Relaxed structures from a DFT study of an interstitial O2 molecule in amorphous In-Ga-Zn oxide (In:Ga:Zn = 3:2:1)

They can include metastable forms and reference structures, such as a clean host or a free molecule. Learned potentials proposed many of the starting structures, and made any amorphous part.

A periodic cell (Ga24In36O104Zn12, charge -2), relaxed in HSE06:
176
Lattice="13.0773 0 0 0 13.0773 0 0 0 13.0773" pbc="T T T"
O 7.312 1.172 0.132
In 1.13 3.914 0.273
O 5.29 6.734 0.516
In 10.59 9.488 0.541
O 0.895 10.446 0.561
Ga 11.84 1.353 0.673
In 9.048 5.096 0.803
O 12.619 8.154 0.934
In 8.779 12.806 0.887
O 2.956 4.823 1.036
O 3.229 8.949 1.058
O 2.909 12.332 1.086
O 1.984 2.202 1.259
O 7.745 11.099 1.312
O 0.067 0.187 1.447
O 4.919 1.436 1.409
Zn 7.748 8.463 1.494
Ga 1.286 8.783 1.572
In 6.817 2.404 1.779
O 5.448 4.034 1.782
O 0.24 4.575 2.04
O 11.385 2.398 2.127
O 10.502 5.815 2.073
O 7.891 6.589 2.135
O 10.987 10.893 2.085
In 12.438 6.449 2.203
In 3.648 2.945 2.262
O 8.49 3.628 2.264
In 12.975 11.356 2.275
Zn 4.322 12.869 2.298
O 1.44 7.063 2.403
O 9.6 8.669 2.416
O 6.14 9.254 2.423
In 5.997 5.917 2.483
O 8.871 0.771 2.604
Ga 2.73 5.783 2.616
Ga 4.372 8.662 2.591
Ga 9.702 2.38 2.845
Zn 1.339 0.812 2.928
O 4.22 6.864 3.103
O 0.818 9.666 3.143
Ga 12.641 3.329 3.152
Ga 6.892 10.855 3.236
O 5.93 12.463 3.278
O 3.211 0.926 3.537
Ga 10.052 10.09 3.523
In 9.502 6.859 3.663
O 2.991 4.309 3.801
O 6.61 2.284 3.871
O 8.636 11.142 3.93
O 0.723 2.241 3.972
O 3.741 9.622 4.029
O 0.725 12.226 4.099
O 11.845 7.043 4.164
O 6.336 5.193 4.43
Zn 9.284 12.987 4.365
Ga 6.315 0.649 4.608
O 9.448 2.425 4.637
O 11.843 3.922 4.639
Zn 12.851 8.685 4.587
Zn 2.038 10.56 4.598
O 11.096 0.223 4.841
In 7.863 3.815 4.792
O 11.227 9.767 4.879
Zn 1.85 3.332 5.085
O 6.347 10.488 5.124
O 9.368 5.387 5.158
Ga 3.305 0.44 5.288
O 8.795 8.247 5.315
Ga 4.905 9.434 5.484
Ga 12.691 12.73 5.493
O 7.769 0.117 5.644
In 4.814 5.805 5.642
O 5.707 7.751 5.6
O 4.981 0.869 5.833
In 11.122 2.257 5.85
In 11.724 5.586 5.779
O 1.065 9.406 5.904
O 2.928 11.853 5.875
O 2.965 6.472 6.057
O 2.519 1.768 6.364
Ga 7.337 8.001 6.403
Zn 7.564 11.259 6.414
O 12.815 1.192 6.569
In 10.331 8.955 6.604
O 1.005 3.76 6.797
O 0.174 6.546 6.792
Zn 2.438 8.145 6.788
O 8.009 3.384 6.875
O 3.878 9.536 7.021
O 12.537 11.615 6.994
O 10.923 3.831 7.246
O 4.887 4.317 7.186
Zn 1.731 5.46 7.181
O 9.434 10.799 7.172
O 10.738 6.911 7.264
In 9.315 5.223 7.386
In 8.006 1.149 7.493
O 10.13 1.079 7.509
Ga 0.994 2.085 7.528
In 4.216 2.137 7.536
O 7.649 6.477 7.462
Ga 0.469 10.085 7.552
Ga 3.447 11.354 7.595
O 7.079 9.279 7.741
In 10.832 12.28 7.951
Zn 6.586 3.579 8.11
O 11.927 9.17 8.079
O 6.074 1.603 8.22
Ga 12.484 7.338 8.257
O 7.373 12.264 8.278
O 1.304 8.469 8.409
O 3.693 0.194 8.5
O 1.819 11.086 8.553
O 4.841 11.185 8.824
O 2.365 5.837 8.929
O 5.169 7.235 8.859
Ga 5.679 12.883 9.031
In 10.366 2.691 9.083
Ga 6.87 6.642 9.097
In 8.405 10.425 9.097
In 4.303 5.222 9.172
In 5.409 9.273 9.237
O 0.97 1.412 9.264
O 3.659 3.165 9.26
O 8.421 2.048 9.417
O 9.626 4.78 9.474
O 6.473 4.808 9.554
O 9.486 8.721 9.709
O 10.359 11.361 9.738
In 2.14 12.784 9.912
O 12.529 6.551 9.952
O 12.088 3.329 10.075
Zn 11.215 9.558 10.094
O 11.183 0.751 10.234
In 2.069 9.21 10.164
O 6.917 10.033 10.489
O 6.146 0.349 10.727
Ga 12.749 1.67 10.687
In 1.435 5.553 10.666
O 7.569 6.936 10.719
O 0.035 9.546 10.81
Ga 3.359 2.694 10.969
In 8.115 4.808 10.957
O 4.048 9.056 10.997
In 11.245 4.945 11.09
In 8.02 1.212 11.22
O 4.018 5.604 11.268
Ga 9.089 7.847 11.328
O 2.221 11.038 11.29
O 1.87 3.66 11.422
Ga 10.563 12.436 11.368
O 0.482 12.861 11.434
O 3.106 0.872 11.489
O 9.354 3.025 11.557
O 1.823 7.502 11.625
O 8.666 12.276 11.76
In 12.789 7.643 11.935
O 10.882 8.397 11.891
O 4.845 2.823 12.018
O 9.67 6.065 12.004
Ga 0.243 11.021 11.964
O 12.987 5.468 12.288
In 3.886 7.428 12.277
O 11.457 11.098 12.319
In 7.149 10.739 12.37
In 5.155 0.715 12.508
O 13.001 2.128 12.542
O 10.203 3.519 12.636
O 7.278 4.537 12.812
In 5.166 4.713 12.815
O 8.492 8.985 12.805
O 5.288 11.628 12.824
In 3.441 10.738 12.923
O 10.474 0.476 13.02
In 1.668 0.584 13.067
